Relaxed structures from a DFT study of an adlayer of CH3C on Si/Ti-terminated C54-TiSi2(131) (axes a < b < c)

They can include metastable forms and reference structures, such as a clean host or a free molecule. Learned potentials proposed many of the starting structures, and made any amorphous part.

A slab (C2H3Si48Ti24), relaxed in rev-vdW-DF2 with the first 36 atoms held:
77
Lattice="11.2998 0 0 -0.3276 9.7828 0 0 0 25" pbc="T T F"
Ti 2.534 0.134 6.02
Si -0.004 1.211 6
Si 8.731 2.317 6.04
Ti 6.192 3.394 6.02
Si 3.653 4.472 6
Si 1.088 5.578 6.04
Ti 9.849 6.655 6.02
Si 7.311 7.733 6
Si 4.746 8.839 6.04
Si 6.667 0.95 6.575
Si 4.103 2.057 6.615
Ti 1.564 3.134 6.596
Si 10.325 4.211 6.575
Si 7.76 5.317 6.615
Ti 5.221 6.395 6.596
Si 2.682 7.472 6.575
Si 0.117 8.578 6.615
Ti 8.879 9.656 6.596
Si 4.083 0.167 8.302
Si 1.518 1.274 8.342
Ti 10.279 2.351 8.322
Si 7.74 3.428 8.302
Si 5.175 4.535 8.342
Ti 2.636 5.612 8.322
Si 0.098 6.689 8.302
Si 8.832 7.796 8.342
Ti 6.294 8.873 8.322
Si 8.189 1.013 8.918
Ti 5.651 2.09 8.898
Si 3.112 3.168 8.878
Si 0.547 4.274 8.918
Ti 9.308 5.351 8.898
Si 6.769 6.428 8.878
Si 4.204 7.535 8.918
Ti 1.666 8.612 8.898
Si 10.427 9.69 8.878
Si 0.517 2.39 10.615
Si 4.17 5.643 10.616
Si 7.821 8.911 10.625
Si 5.596 0.254 10.677
Ti 3.042 1.323 10.676
Si 9.252 3.505 10.658
Ti 6.693 4.582 10.659
Si 1.617 6.779 10.671
Ti 10.357 7.855 10.678
Ti 9.72 1.03 11.227
Si 7.218 2.143 11.185
Si 10.874 5.404 11.172
Ti 5.737 7.562 11.214
Si 3.237 8.672 11.183
Si 0.944 0.007 11.29
Si 4.601 3.262 11.289
Ti 2.074 4.314 11.251
Si 8.248 6.529 11.265
Si 8.277 4.535 12.804
Ti 7.139 0.269 12.88
Si 4.682 1.271 12.899
Si 2.011 2.435 12.945
Ti 3.182 6.81 12.876
Si 0.683 7.827 12.901
Ti 10.786 3.591 12.988
Si 5.656 5.731 12.993
Si 9.299 8.966 12.99
Ti 2.55 0 13.462
Si 11.262 1.034 13.496
Si 8.729 2.112 13.527
Ti 6.207 3.25 13.453
Si 3.694 4.301 13.496
Si 1.248 5.431 13.543
Ti 9.876 6.427 13.483
Si 7.277 7.57 13.52
Si 4.777 8.624 13.543
C 11.047 4.957 14.493
H 9.779 6.437 15.561
C 10.517 5.566 15.749
H 9.901 4.864 16.333
H -0.022 6.022 16.4

A slab (C2H3Si48Ti24), relaxed in rev-vdW-DF2 with the first 36 atoms held:
77
Lattice="11.2998 0 0 -0.3276 9.7828 0 0 0 25" pbc="T T F"
Ti 2.534 0.134 6.02
Si -0.004 1.211 6
Si 8.731 2.317 6.04
Ti 6.192 3.394 6.02
Si 3.653 4.472 6
Si 1.088 5.578 6.04
Ti 9.849 6.655 6.02
Si 7.311 7.733 6
Si 4.746 8.839 6.04
Si 6.667 0.95 6.575
Si 4.103 2.057 6.615
Ti 1.564 3.134 6.596
Si 10.325 4.211 6.575
Si 7.76 5.317 6.615
Ti 5.221 6.395 6.596
Si 2.682 7.472 6.575
Si 0.117 8.578 6.615
Ti 8.879 9.656 6.596
Si 4.083 0.167 8.302
Si 1.518 1.274 8.342
Ti 10.279 2.351 8.322
Si 7.74 3.428 8.302
Si 5.175 4.535 8.342
Ti 2.636 5.612 8.322
Si 0.098 6.689 8.302
Si 8.832 7.796 8.342
Ti 6.294 8.873 8.322
Si 8.189 1.013 8.918
Ti 5.651 2.09 8.898
Si 3.112 3.168 8.878
Si 0.547 4.274 8.918
Ti 9.308 5.351 8.898
Si 6.769 6.428 8.878
Si 4.204 7.535 8.918
Ti 1.666 8.612 8.898
Si 10.427 9.69 8.878
Si 0.512 2.383 10.647
Si 4.183 5.66 10.612
Si 7.816 8.9 10.591
Si 5.582 0.262 10.674
Ti 3.045 1.325 10.667
Si 9.265 3.517 10.691
Ti 6.721 4.587 10.681
Si 1.611 6.79 10.686
Ti 10.355 7.833 10.673
Ti 9.716 1.036 11.218
Si 7.224 2.138 11.17
Ti 2.093 4.33 11.187
Si 10.886 5.386 11.188
Ti 5.733 7.579 11.243
Si 3.237 8.676 11.181
Si 0.625 9.761 11.241
Si 4.626 3.267 11.253
Si 8.256 6.521 11.318
Ti 7.117 0.262 12.868
Si 4.67 1.307 12.946
Si 2.196 2.538 12.864
Ti 10.861 3.486 12.938
Si 5.661 5.71 12.949
Ti 3.162 6.815 12.878
Si 9.222 8.867 12.929
Si 8.369 4.528 12.956
Si 0.689 7.822 12.955
Ti 6.208 3.266 13.426
Ti 2.501 0.064 13.456
Si 3.636 4.393 13.545
Si 1.123 5.399 13.485
Ti 9.892 6.484 13.465
Si 4.702 8.704 13.525
Si 10.776 0.973 13.584
Si 8.649 2.16 13.576
Si 7.228 7.581 13.578
C 1.103 1.681 14.108
C 1.649 1.506 15.51
H 2.463 0.705 15.564
H 2.157 2.405 15.892
H 0.889 1.169 16.231

A slab (C2H3Si48Ti24), relaxed in rev-vdW-DF2 with the first 36 atoms held:
77
Lattice="11.2998 0 0 -0.3276 9.7828 0 0 0 25" pbc="T T F"
Ti 2.534 0.134 6.02
Si -0.004 1.211 6
Si 8.731 2.317 6.04
Ti 6.192 3.394 6.02
Si 3.653 4.472 6
Si 1.088 5.578 6.04
Ti 9.849 6.655 6.02
Si 7.311 7.733 6
Si 4.746 8.839 6.04
Si 6.667 0.95 6.575
Si 4.103 2.057 6.615
Ti 1.564 3.134 6.596
Si 10.325 4.211 6.575
Si 7.76 5.317 6.615
Ti 5.221 6.395 6.596
Si 2.682 7.472 6.575
Si 0.117 8.578 6.615
Ti 8.879 9.656 6.596
Si 4.083 0.167 8.302
Si 1.518 1.274 8.342
Ti 10.279 2.351 8.322
Si 7.74 3.428 8.302
Si 5.175 4.535 8.342
Ti 2.636 5.612 8.322
Si 0.098 6.689 8.302
Si 8.832 7.796 8.342
Ti 6.294 8.873 8.322
Si 8.189 1.013 8.918
Ti 5.651 2.09 8.898
Si 3.112 3.168 8.878
Si 0.547 4.274 8.918
Ti 9.308 5.351 8.898
Si 6.769 6.428 8.878
Si 4.204 7.535 8.918
Ti 1.666 8.612 8.898
Si 10.427 9.69 8.878
Si 0.512 2.383 10.648
Si 4.183 5.66 10.612
Si 7.815 8.9 10.591
Si 5.581 0.262 10.674
Ti 3.044 1.325 10.667
Si 9.265 3.518 10.691
Ti 6.721 4.587 10.681
Si 1.611 6.79 10.687
Ti 10.355 7.833 10.674
Ti 9.715 1.036 11.217
Si 7.223 2.138 11.17
Ti 2.093 4.329 11.187
Si 10.886 5.386 11.188
Ti 5.732 7.579 11.243
Si 3.237 8.677 11.181
Si 0.625 9.761 11.24
Si 4.626 3.268 11.254
Si 8.256 6.521 11.318
Ti 7.117 0.262 12.868
Si 4.67 1.307 12.946
Si 2.195 2.538 12.865
Ti 10.861 3.486 12.939
Si 5.661 5.71 12.949
Ti 3.162 6.815 12.879
Si 9.222 8.867 12.928
Si 8.368 4.528 12.955
Si 0.688 7.822 12.956
Ti 6.207 3.265 13.426
Ti 2.501 0.065 13.457
Si 3.636 4.393 13.547
Si 1.123 5.399 13.485
Ti 9.892 6.483 13.465
Si 4.702 8.704 13.525
Si 10.773 0.974 13.583
Si 8.647 2.161 13.576
Si 7.227 7.582 13.578
C 1.099 1.682 14.108
C 1.64 1.5 15.511
H 2.45 0.694 15.564
H 2.154 2.395 15.897
H 0.877 1.165 16.229

A slab (C2H3Si48Ti24), relaxed in rev-vdW-DF2 with the first 36 atoms held:
77
Lattice="11.2998 0 0 -0.3276 9.7828 0 0 0 25" pbc="T T F"
Ti 2.534 0.134 6.02
Si -0.004 1.211 6
Si 8.731 2.317 6.04
Ti 6.192 3.394 6.02
Si 3.653 4.472 6
Si 1.088 5.578 6.04
Ti 9.849 6.655 6.02
Si 7.311 7.733 6
Si 4.746 8.839 6.04
Si 6.667 0.95 6.575
Si 4.103 2.057 6.615
Ti 1.564 3.134 6.596
Si 10.325 4.211 6.575
Si 7.76 5.317 6.615
Ti 5.221 6.395 6.596
Si 2.682 7.472 6.575
Si 0.117 8.578 6.615
Ti 8.879 9.656 6.596
Si 4.083 0.167 8.302
Si 1.518 1.274 8.342
Ti 10.279 2.351 8.322
Si 7.74 3.428 8.302
Si 5.175 4.535 8.342
Ti 2.636 5.612 8.322
Si 0.098 6.689 8.302
Si 8.832 7.796 8.342
Ti 6.294 8.873 8.322
Si 8.189 1.013 8.918
Ti 5.651 2.09 8.898
Si 3.112 3.168 8.878
Si 0.547 4.274 8.918
Ti 9.308 5.351 8.898
Si 6.769 6.428 8.878
Si 4.204 7.535 8.918
Ti 1.666 8.612 8.898
Si 10.427 9.69 8.878
Si 0.526 2.4 10.612
Si 4.158 5.639 10.591
Si 7.826 8.905 10.647
Si 5.608 0.256 10.691
Ti 3.063 1.326 10.68
Si 9.254 3.529 10.687
Ti 6.697 4.572 10.674
Si 1.596 6.784 10.674
Ti 10.359 7.847 10.667
Ti 9.736 1.069 11.187
Si 7.229 2.125 11.188
Ti 2.075 4.318 11.243
Si 10.879 5.416 11.181
Si 8.268 6.5 11.241
Ti 5.73 7.558 11.218
Si 3.238 8.66 11.17
Si 0.969 0.007 11.253
Si 4.599 3.26 11.317
Ti 7.204 0.226 12.938
Si 2.004 2.449 12.949
Ti 10.804 3.554 12.879
Si 5.565 5.606 12.929
Ti 3.132 6.783 12.868
Si 0.685 7.829 12.946
Si 9.511 9.06 12.863
Si 4.711 1.267 12.955
Si 8.331 4.561 12.956
Ti 2.55 0.004 13.426
Si -0.021 1.132 13.546
Si 8.765 2.138 13.485
Ti 6.235 3.223 13.466
Si 1.045 5.443 13.525
Ti 9.815 6.587 13.457
Si 3.569 4.32 13.578
Si 6.79 7.496 13.584
Si 4.663 8.682 13.575
C 8.415 8.207 14.108
C 8.959 8.031 15.511
H 9.77 7.228 15.566
H 9.47 8.929 15.893
H 8.197 7.698 16.232

A slab (C2H3Si48Ti24), relaxed in rev-vdW-DF2 with the first 36 atoms held:
77
Lattice="11.2998 0 0 -0.3276 9.7828 0 0 0 25" pbc="T T F"
Ti 2.534 0.134 6.02
Si -0.004 1.211 6
Si 8.731 2.317 6.04
Ti 6.192 3.394 6.02
Si 3.653 4.472 6
Si 1.088 5.578 6.04
Ti 9.849 6.655 6.02
Si 7.311 7.733 6
Si 4.746 8.839 6.04
Si 6.667 0.95 6.575
Si 4.103 2.057 6.615
Ti 1.564 3.134 6.596
Si 10.325 4.211 6.575
Si 7.76 5.317 6.615
Ti 5.221 6.395 6.596
Si 2.682 7.472 6.575
Si 0.117 8.578 6.615
Ti 8.879 9.656 6.596
Si 4.083 0.167 8.302
Si 1.518 1.274 8.342
Ti 10.279 2.351 8.322
Si 7.74 3.428 8.302
Si 5.175 4.535 8.342
Ti 2.636 5.612 8.322
Si 0.098 6.689 8.302
Si 8.832 7.796 8.342
Ti 6.294 8.873 8.322
Si 8.189 1.013 8.918
Ti 5.651 2.09 8.898
Si 3.112 3.168 8.878
Si 0.547 4.274 8.918
Ti 9.308 5.351 8.898
Si 6.769 6.428 8.878
Si 4.204 7.535 8.918
Ti 1.666 8.612 8.898
Si 10.427 9.69 8.878
Si 0.513 2.382 10.616
Si 4.164 5.65 10.625
Si 7.832 8.912 10.615
Si 5.595 0.243 10.658
Ti 3.035 1.321 10.659
Si 9.259 3.519 10.671
Ti 6.699 4.594 10.679
Si 1.611 6.776 10.677
Ti 10.357 7.845 10.677
Si 7.216 2.143 11.172
Ti 2.08 4.301 11.214
Si 10.879 5.411 11.183
Ti 5.735 7.551 11.226
Si 3.233 8.664 11.185
Si 0.943 0.001 11.29
Ti 9.716 1.053 11.253
Si 4.59 3.268 11.265
Si 8.259 6.528 11.29
Si 4.62 1.274 12.803
Ti 10.824 3.548 12.875
Si 8.325 4.566 12.903
Ti 3.154 6.79 12.879
Si 0.697 7.793 12.898
Si 9.327 8.957 12.945
Ti 7.128 0.328 12.986
Si 1.998 2.469 12.993
Si 5.641 5.705 12.991
Si 0.036 1.04 13.497
Si 8.889 2.173 13.548
Ti 6.219 3.165 13.484
Si 3.62 4.308 13.52
Si 1.12 5.362 13.542
Ti 9.866 6.521 13.462
Si 7.278 7.555 13.495
Si 4.744 8.632 13.527
Ti 2.222 9.771 13.453
C 7.389 1.692 14.493
H 6.107 3.158 15.563
C 6.848 2.29 15.749
H 6.233 1.582 16.326
H 7.603 2.747 16.407

A slab (C4H6Si48Ti24), relaxed in rev-vdW-DF2 with the first 36 atoms held:
82
Lattice="11.2998 0 0 -0.3276 9.7828 0 0 0 25" pbc="T T F"
Ti 2.534 0.134 6.02
Si -0.004 1.211 6
Si 8.731 2.317 6.04
Ti 6.192 3.394 6.02
Si 3.653 4.472 6
Si 1.088 5.578 6.04
Ti 9.849 6.655 6.02
Si 7.311 7.733 6
Si 4.746 8.839 6.04
Si 6.667 0.95 6.575
Si 4.103 2.057 6.615
Ti 1.564 3.134 6.596
Si 10.325 4.211 6.575
Si 7.76 5.317 6.615
Ti 5.221 6.395 6.596
Si 2.682 7.472 6.575
Si 0.117 8.578 6.615
Ti 8.879 9.656 6.596
Si 4.083 0.167 8.302
Si 1.518 1.274 8.342
Ti 10.279 2.351 8.322
Si 7.74 3.428 8.302
Si 5.175 4.535 8.342
Ti 2.636 5.612 8.322
Si 0.098 6.689 8.302
Si 8.832 7.796 8.342
Ti 6.294 8.873 8.322
Si 8.189 1.013 8.918
Ti 5.651 2.09 8.898
Si 3.112 3.168 8.878
Si 0.547 4.274 8.918
Ti 9.308 5.351 8.898
Si 6.769 6.428 8.878
Si 4.204 7.535 8.918
Ti 1.666 8.612 8.898
Si 10.427 9.69 8.878
Si 7.791 8.897 10.53
Si 0.524 2.385 10.645
Si 4.186 5.657 10.619
Si 1.635 6.758 10.621
Si 5.589 0.27 10.685
Ti 3.052 1.335 10.668
Si 9.26 3.518 10.715
Ti 6.72 4.577 10.674
Ti 10.348 7.809 10.659
Si 7.232 2.148 11.192
Ti 2.09 4.342 11.211
Si 10.889 5.367 11.222
Ti 5.726 7.581 11.244
Si 3.237 8.679 11.159
Si 0.637 9.757 11.226
Ti 9.728 1.023 11.258
Si 4.631 3.265 11.263
Si 8.248 6.496 11.299
Si 9.024 8.798 12.791
Ti 7.112 0.264 12.873
Si 2.238 2.568 12.898
Si 5.667 5.698 12.943
Ti 3.143 6.829 12.873
Si 0.716 7.832 12.937
Si 4.682 1.321 12.971
Ti 10.875 3.415 12.987
Si 8.395 4.543 13.026
Ti 2.52 0.08 13.434
Si 11.098 0.659 13.386
Ti 6.225 3.274 13.447
Ti 9.895 6.595 13.443
Si 1.068 5.408 13.518
Si 4.685 8.72 13.51
Si 8.672 2.136 13.564
Si 3.619 4.436 13.589
Si 7.115 7.582 13.639
C 1.129 1.696 14.118
C 10.588 8.626 14.112
C 1.655 1.461 15.518
C 10.38 8.158 15.536
H 2.451 0.639 15.56
H 10.031 7.078 15.607
H 2.176 2.34 15.93
H 0.005 8.169 16.134
H 9.593 8.729 16.053
H 0.881 1.126 16.224

A slab (C4H6Si48Ti24), relaxed in rev-vdW-DF2 with the first 36 atoms held:
82
Lattice="11.2998 0 0 -0.3276 9.7828 0 0 0 25" pbc="T T F"
Ti 2.534 0.134 6.02
Si -0.004 1.211 6
Si 8.731 2.317 6.04
Ti 6.192 3.394 6.02
Si 3.653 4.472 6
Si 1.088 5.578 6.04
Ti 9.849 6.655 6.02
Si 7.311 7.733 6
Si 4.746 8.839 6.04
Si 6.667 0.95 6.575
Si 4.103 2.057 6.615
Ti 1.564 3.134 6.596
Si 10.325 4.211 6.575
Si 7.76 5.317 6.615
Ti 5.221 6.395 6.596
Si 2.682 7.472 6.575
Si 0.117 8.578 6.615
Ti 8.879 9.656 6.596
Si 4.083 0.167 8.302
Si 1.518 1.274 8.342
Ti 10.279 2.351 8.322
Si 7.74 3.428 8.302
Si 5.175 4.535 8.342
Ti 2.636 5.612 8.322
Si 0.098 6.689 8.302
Si 8.832 7.796 8.342
Ti 6.294 8.873 8.322
Si 8.189 1.013 8.918
Ti 5.651 2.09 8.898
Si 3.112 3.168 8.878
Si 0.547 4.274 8.918
Ti 9.308 5.351 8.898
Si 6.769 6.428 8.878
Si 4.204 7.535 8.918
Ti 1.666 8.612 8.898
Si 10.427 9.69 8.878
Si 7.791 8.897 10.531
Si 0.524 2.386 10.644
Si 4.186 5.657 10.619
Si 1.636 6.758 10.621
Si 5.589 0.27 10.685
Ti 3.053 1.335 10.667
Si 9.26 3.518 10.715
Ti 6.72 4.577 10.674
Ti 10.349 7.809 10.66
Si 7.232 2.148 11.192
Ti 2.091 4.342 11.211
Si 10.889 5.367 11.222
Ti 5.726 7.581 11.244
Si 3.238 8.679 11.159
Si 0.638 9.757 11.226
Ti 9.729 1.024 11.257
Si 4.631 3.265 11.263
Si 8.248 6.496 11.3
Si 9.025 8.799 12.793
Ti 7.113 0.264 12.873
Si 2.24 2.568 12.897
Si 5.666 5.698 12.943
Ti 3.143 6.829 12.873
Si 0.717 7.832 12.937
Si 4.682 1.321 12.971
Ti 10.876 3.415 12.987
Si 8.396 4.542 13.025
Ti 2.521 0.08 13.433
Si 11.1 0.659 13.385
Ti 6.225 3.274 13.448
Ti 9.895 6.595 13.443
Si 1.069 5.407 13.518
Si 4.686 8.719 13.511
Si 8.672 2.136 13.564
Si 3.619 4.436 13.591
Si 7.116 7.582 13.639
C 1.132 1.696 14.118
C 10.59 8.628 14.111
C 1.661 1.455 15.516
C 10.385 8.167 15.538
H 2.454 0.63 15.553
H 10.045 7.085 15.615
H 2.185 2.331 15.929
H 0.011 8.19 16.137
H 9.594 8.735 16.052
H 0.887 1.118 16.222

A slab (C4H6Si48Ti24), relaxed in rev-vdW-DF2 with the first 36 atoms held:
82
Lattice="11.2998 0 0 -0.3276 9.7828 0 0 0 25" pbc="T T F"
Ti 2.534 0.134 6.02
Si -0.004 1.211 6
Si 8.731 2.317 6.04
Ti 6.192 3.394 6.02
Si 3.653 4.472 6
Si 1.088 5.578 6.04
Ti 9.849 6.655 6.02
Si 7.311 7.733 6
Si 4.746 8.839 6.04
Si 6.667 0.95 6.575
Si 4.103 2.057 6.615
Ti 1.564 3.134 6.596
Si 10.325 4.211 6.575
Si 7.76 5.317 6.615
Ti 5.221 6.395 6.596
Si 2.682 7.472 6.575
Si 0.117 8.578 6.615
Ti 8.879 9.656 6.596
Si 4.083 0.167 8.302
Si 1.518 1.274 8.342
Ti 10.279 2.351 8.322
Si 7.74 3.428 8.302
Si 5.175 4.535 8.342
Ti 2.636 5.612 8.322
Si 0.098 6.689 8.302
Si 8.832 7.796 8.342
Ti 6.294 8.873 8.322
Si 8.189 1.013 8.918
Ti 5.651 2.09 8.898
Si 3.112 3.168 8.878
Si 0.547 4.274 8.918
Ti 9.308 5.351 8.898
Si 6.769 6.428 8.878
Si 4.204 7.535 8.918
Ti 1.666 8.612 8.898
Si 10.427 9.69 8.878
Si 0.5 2.374 10.585
Si 4.161 5.648 10.637
Si 7.833 8.924 10.611
Si 5.591 0.252 10.665
Ti 3.034 1.314 10.651
Si 9.239 3.521 10.664
Ti 6.689 4.598 10.69
Si 1.616 6.776 10.688
Ti 10.374 7.846 10.678
Si 7.204 2.151 11.171
Si 4.593 3.257 11.242
Ti 2.071 4.296 11.224
Si 10.876 5.404 11.169
Ti 5.741 7.569 11.21
Si 3.236 8.65 11.183
Si 0.94 0.001 11.319
Ti 9.707 1.062 11.268
Si 8.276 6.537 11.264
Si 4.597 1.303 12.829
Ti 10.805 3.527 12.857
Si 8.324 4.588 12.912
Ti 3.212 6.744 12.908
Si 0.728 7.775 12.947
Si 9.338 8.951 12.944
Ti 7.137 0.333 12.962
Si 1.947 2.358 12.951
Si 5.85 5.766 12.951
Ti 9.87 6.526 13.434
Si 8.851 2.203 13.545
Ti 6.195 3.215 13.516
Si 7.3 7.644 13.54
Si 4.761 8.664 13.482
Ti 2.24 9.734 13.464
Si -0.001 1.025 13.566
Si 3.194 4.241 13.593
Si 1.028 5.406 13.588
C 4.752 4.999 14.248
C 7.341 1.732 14.471
H 6.012 3.066 15.605
C 4.823 5.438 15.716
C 6.784 2.232 15.76
H 4.25 6.362 15.904
H 5.864 5.64 16.021
H 6.206 1.467 16.301
H 7.523 2.686 16.441
H 4.412 4.664 16.385

A slab (C4H6Si48Ti24), relaxed in rev-vdW-DF2 with the first 36 atoms held:
82
Lattice="11.2998 0 0 -0.3276 9.7828 0 0 0 25" pbc="T T F"
Ti 2.534 0.134 6.02
Si -0.004 1.211 6
Si 8.731 2.317 6.04
Ti 6.192 3.394 6.02
Si 3.653 4.472 6
Si 1.088 5.578 6.04
Ti 9.849 6.655 6.02
Si 7.311 7.733 6
Si 4.746 8.839 6.04
Si 6.667 0.95 6.575
Si 4.103 2.057 6.615
Ti 1.564 3.134 6.596
Si 10.325 4.211 6.575
Si 7.76 5.317 6.615
Ti 5.221 6.395 6.596
Si 2.682 7.472 6.575
Si 0.117 8.578 6.615
Ti 8.879 9.656 6.596
Si 4.083 0.167 8.302
Si 1.518 1.274 8.342
Ti 10.279 2.351 8.322
Si 7.74 3.428 8.302
Si 5.175 4.535 8.342
Ti 2.636 5.612 8.322
Si 0.098 6.689 8.302
Si 8.832 7.796 8.342
Ti 6.294 8.873 8.322
Si 8.189 1.013 8.918
Ti 5.651 2.09 8.898
Si 3.112 3.168 8.878
Si 0.547 4.274 8.918
Ti 9.308 5.351 8.898
Si 6.769 6.428 8.878
Si 4.204 7.535 8.918
Ti 1.666 8.612 8.898
Si 10.427 9.69 8.878
Si 0.507 2.381 10.638
Si 4.182 5.649 10.6
Si 7.809 8.901 10.6
Si 5.576 0.26 10.671
Ti 3.038 1.326 10.678
Si 9.258 3.503 10.661
Ti 6.715 4.581 10.659
Si 1.609 6.789 10.675
Ti 10.351 7.842 10.672
Ti 9.705 1.025 11.238
Si 7.213 2.135 11.166
Ti 2.077 4.336 11.23
Si 10.877 5.388 11.188
Ti 5.726 7.577 11.244
Si 3.231 8.677 11.182
Si 0.622 9.76 11.246
Si 4.62 3.272 11.262
Si 8.241 6.529 11.291
Si 8.309 4.517 12.831
Ti 7.124 0.257 12.86
Si 4.673 1.295 12.937
Si 2.193 2.518 12.889
Ti 3.202 6.806 12.86
Si 0.678 7.844 12.939
Ti 10.853 3.53 13.015
Si 5.692 5.71 12.972
Si 9.245 8.846 12.981
Ti 6.207 3.249 13.426
Ti 2.514 0.045 13.473
Si 3.715 4.356 13.542
Si 1.272 5.448 13.533
Ti 9.901 6.381 13.506
Si 4.725 8.69 13.541
Si 10.761 0.981 13.619
Si 8.636 2.16 13.599
Si 7.208 7.594 13.61
C 1.119 1.633 14.132
C 11.103 4.937 14.499
C 1.665 1.455 15.533
H 2.486 0.66 15.582
H 9.802 6.37 15.585
C 10.558 5.511 15.764
H 2.167 2.355 15.922
H 0.907 1.108 16.251
H 9.957 4.79 16.34
H 0.007 5.979 16.421

A slab (C6H9Si48Ti24), relaxed in rev-vdW-DF2 with the first 36 atoms held:
87
Lattice="11.2998 0 0 -0.3276 9.7828 0 0 0 25" pbc="T T F"
Ti 2.534 0.134 6.02
Si -0.004 1.211 6
Si 8.731 2.317 6.04
Ti 6.192 3.394 6.02
Si 3.653 4.472 6
Si 1.088 5.578 6.04
Ti 9.849 6.655 6.02
Si 7.311 7.733 6
Si 4.746 8.839 6.04
Si 6.667 0.95 6.575
Si 4.103 2.057 6.615
Ti 1.564 3.134 6.596
Si 10.325 4.211 6.575
Si 7.76 5.317 6.615
Ti 5.221 6.395 6.596
Si 2.682 7.472 6.575
Si 0.117 8.578 6.615
Ti 8.879 9.656 6.596
Si 4.083 0.167 8.302
Si 1.518 1.274 8.342
Ti 10.279 2.351 8.322
Si 7.74 3.428 8.302
Si 5.175 4.535 8.342
Ti 2.636 5.612 8.322
Si 0.098 6.689 8.302
Si 8.832 7.796 8.342
Ti 6.294 8.873 8.322
Si 8.189 1.013 8.918
Ti 5.651 2.09 8.898
Si 3.112 3.168 8.878
Si 0.547 4.274 8.918
Ti 9.308 5.351 8.898
Si 6.769 6.428 8.878
Si 4.204 7.535 8.918
Ti 1.666 8.612 8.898
Si 10.427 9.69 8.878
Si 0.516 2.39 10.596
Si 9.249 3.506 10.65
Ti 6.687 4.586 10.65
Si 4.154 5.635 10.59
Si 7.816 8.908 10.633
Si 5.596 0.239 10.653
Ti 3.052 1.319 10.655
Si 1.596 6.778 10.662
Ti 10.344 7.857 10.698
Si 7.209 2.135 11.177
Si 10.859 5.412 11.167
Ti 5.719 7.55 11.248
Si 3.225 8.661 11.168
Si 0.955 0.017 11.274
Ti 9.711 1.05 11.256
Si 4.581 3.271 11.302
Ti 2.057 4.318 11.273
Si 8.248 6.519 11.255
Si 4.656 1.234 12.816
Si 8.248 4.561 12.814
Ti 10.841 3.58 12.934
Ti 3.179 6.78 12.851
Si 0.692 7.827 12.902
Ti 7.184 0.287 12.976
Si 2.058 2.424 12.968
Si 5.651 5.617 13.011
Si 9.506 8.997 12.971
Ti 2.227 9.766 13.436
Si 0.057 1.083 13.529
Si 8.889 2.191 13.542
Ti 6.228 3.121 13.495
Ti 9.868 6.444 13.521
Si 3.674 4.28 13.577
Si 1.252 5.444 13.581
Si 6.855 7.533 13.641
Si 4.676 8.664 13.616
C 8.48 8.162 14.297
C 7.411 1.666 14.494
C 11.032 4.962 14.468
H 6.1 3.108 15.564
H 9.58 6.145 15.606
C 6.84 2.235 15.749
C 10.426 5.392 15.761
C 8.624 8.558 15.771
H 8.178 9.542 15.979
H 9.687 8.616 16.063
H 6.216 1.515 16.303
H 9.915 4.567 16.285
H 7.577 2.685 16.433
H 8.133 7.822 16.429
H -0.184 5.896 16.457

A slab (C6H9Si48Ti24), relaxed in rev-vdW-DF2 with the first 36 atoms held:
87
Lattice="11.2998 0 0 -0.3276 9.7828 0 0 0 25" pbc="T T F"
Ti 2.534 0.134 6.02
Si -0.004 1.211 6
Si 8.731 2.317 6.04
Ti 6.192 3.394 6.02
Si 3.653 4.472 6
Si 1.088 5.578 6.04
Ti 9.849 6.655 6.02
Si 7.311 7.733 6
Si 4.746 8.839 6.04
Si 6.667 0.95 6.575
Si 4.103 2.057 6.615
Ti 1.564 3.134 6.596
Si 10.325 4.211 6.575
Si 7.76 5.317 6.615
Ti 5.221 6.395 6.596
Si 2.682 7.472 6.575
Si 0.117 8.578 6.615
Ti 8.879 9.656 6.596
Si 4.083 0.167 8.302
Si 1.518 1.274 8.342
Ti 10.279 2.351 8.322
Si 7.74 3.428 8.302
Si 5.175 4.535 8.342
Ti 2.636 5.612 8.322
Si 0.098 6.689 8.302
Si 8.832 7.796 8.342
Ti 6.294 8.873 8.322
Si 8.189 1.013 8.918
Ti 5.651 2.09 8.898
Si 3.112 3.168 8.878
Si 0.547 4.274 8.918
Ti 9.308 5.351 8.898
Si 6.769 6.428 8.878
Si 4.204 7.535 8.918
Ti 1.666 8.612 8.898
Si 10.427 9.69 8.878
Ti 3.057 1.308 10.647
Si 0.525 2.398 10.597
Si 4.142 5.643 10.616
Si 7.83 8.91 10.635
Si 5.606 0.244 10.656
Si 9.24 3.523 10.665
Ti 6.691 4.578 10.66
Si 1.577 6.777 10.673
Ti 10.357 7.843 10.689
Ti 9.717 1.083 11.238
Si 7.214 2.13 11.191
Si 4.606 3.241 11.219
Si 10.841 5.405 11.166
Si 8.257 6.505 11.242
Ti 5.735 7.557 11.218
Si 3.244 8.646 11.168
Si 0.954 0.022 11.252
Ti 2.055 4.331 11.319
Si 4.639 1.26 12.823
Si 2.043 2.414 12.939
Ti 10.838 3.537 12.855
Si 8.294 4.6 12.933
Si 5.597 5.579 12.919
Ti 3.118 6.764 12.923
Si 0.681 7.82 12.888
Si 9.505 9.048 12.895
Ti 7.192 0.273 13.009
Ti 2.22 9.77 13.413
Si 0.048 1.095 13.542
Si 8.882 2.215 13.536
Ti 6.212 3.133 13.504
Ti 9.816 6.575 13.462
Si 6.774 7.501 13.597
Si 4.644 8.683 13.583
Si 3.647 4.211 13.691
Si 0.993 5.439 13.697
C 8.421 8.158 14.13
C 7.417 1.684 14.498
C 2.641 5.489 14.621
C 8.971 7.972 15.526
H 6.076 3.087 15.572
H 9.797 7.178 15.565
C 6.846 2.237 15.757
H 9.473 8.87 15.922
C 2.859 5.92 16.058
H 8.217 7.616 16.244
H 6.244 1.506 16.319
H 3.932 6.074 16.268
H 2.347 6.872 16.281
H 7.577 2.711 16.431
H 2.484 5.165 16.773
